Relaxed point defects in CuAu3Ta8 (Pmmm)

Each is one defect in a periodic cell, named by the atoms that it adds and removes. Nearby atoms may have rearranged, and its site needn't be the most stable one. Unless it was free, the lattice is the bulk crystal's, which may come from another functional.

One Cu vacancy (Au18Cu5Ta48), relaxed in r2SCAN:
71
Lattice="3.6232 8.5523 0 -10.8695 0 0 0 -4.2762 13.2955" pbc="T T T"
Cu -7.258 0 -0.001
Cu -3.611 0 0.001
Au -5.434 2.146 0
Au -1.815 2.148 0
Au -9.055 2.154 0
Cu -7.231 4.299 0
Cu -3.623 4.276 0
Cu -0.015 4.254 0
Au -5.431 6.405 0
Au -1.812 6.406 0
Au 1.809 6.398 0
Ta -9.069 -0.001 2.11
Ta -5.434 -0.001 2.129
Ta -1.802 0 2.113
Ta 0 2.162 2.147
Ta -5.431 4.264 2.142
Ta -1.816 4.286 2.143
Ta 1.813 4.276 2.141
Ta -7.246 6.39 2.146
Ta -7.253 2.128 2.15
Ta -3.617 2.131 2.152
Ta -3.629 6.42 2.151
Ta 0.005 6.422 2.151
Ta -7.255 0 4.38
Ta -3.617 0.003 4.381
Ta 0 0.002 4.365
Ta -9.061 2.136 4.382
Ta -5.437 2.136 4.388
Ta -1.808 2.138 4.383
Ta -7.247 4.276 4.394
Ta -3.625 4.278 4.394
Ta 0.002 4.28 4.394
Ta -5.439 6.418 4.382
Ta -1.812 6.42 4.39
Ta 1.815 6.419 4.383
Au -3.616 -2.135 6.648
Au 0 -2.138 6.648
Au -9.061 -0.001 6.64
Au -5.437 -0.003 6.644
Au -1.806 0.004 6.642
Au -7.249 2.135 6.647
Au -3.623 2.138 6.648
Au 0.003 2.141 6.648
Au -3.63 6.411 6.648
Au -5.44 4.272 6.654
Au -1.81 4.279 6.651
Au 1.815 4.277 6.655
Ta -9.062 -2.143 8.912
Ta -5.434 -2.143 8.906
Ta -1.807 -2.142 8.914
Ta -7.248 -0.004 8.901
Ta -3.622 -0.002 8.901
Ta 0.001 0 8.901
Ta -5.438 2.138 8.912
Ta -1.809 2.14 8.908
Ta 1.815 2.14 8.913
Ta -7.246 4.274 8.931
Ta -3.629 4.273 8.914
Ta 0.008 4.276 8.915
Ta -7.252 -2.146 11.145
Ta -3.618 -2.144 11.144
Ta 0 -2.114 11.149
Ta -7.246 2.114 11.149
Ta -3.629 2.145 11.143
Ta 0.006 2.149 11.145
Ta -9.059 0 11.154
Ta -5.43 -0.01 11.152
Ta -1.815 0.012 11.154
Ta -5.444 4.276 11.183
Ta -1.812 4.278 11.167
Ta 1.822 4.277 11.186
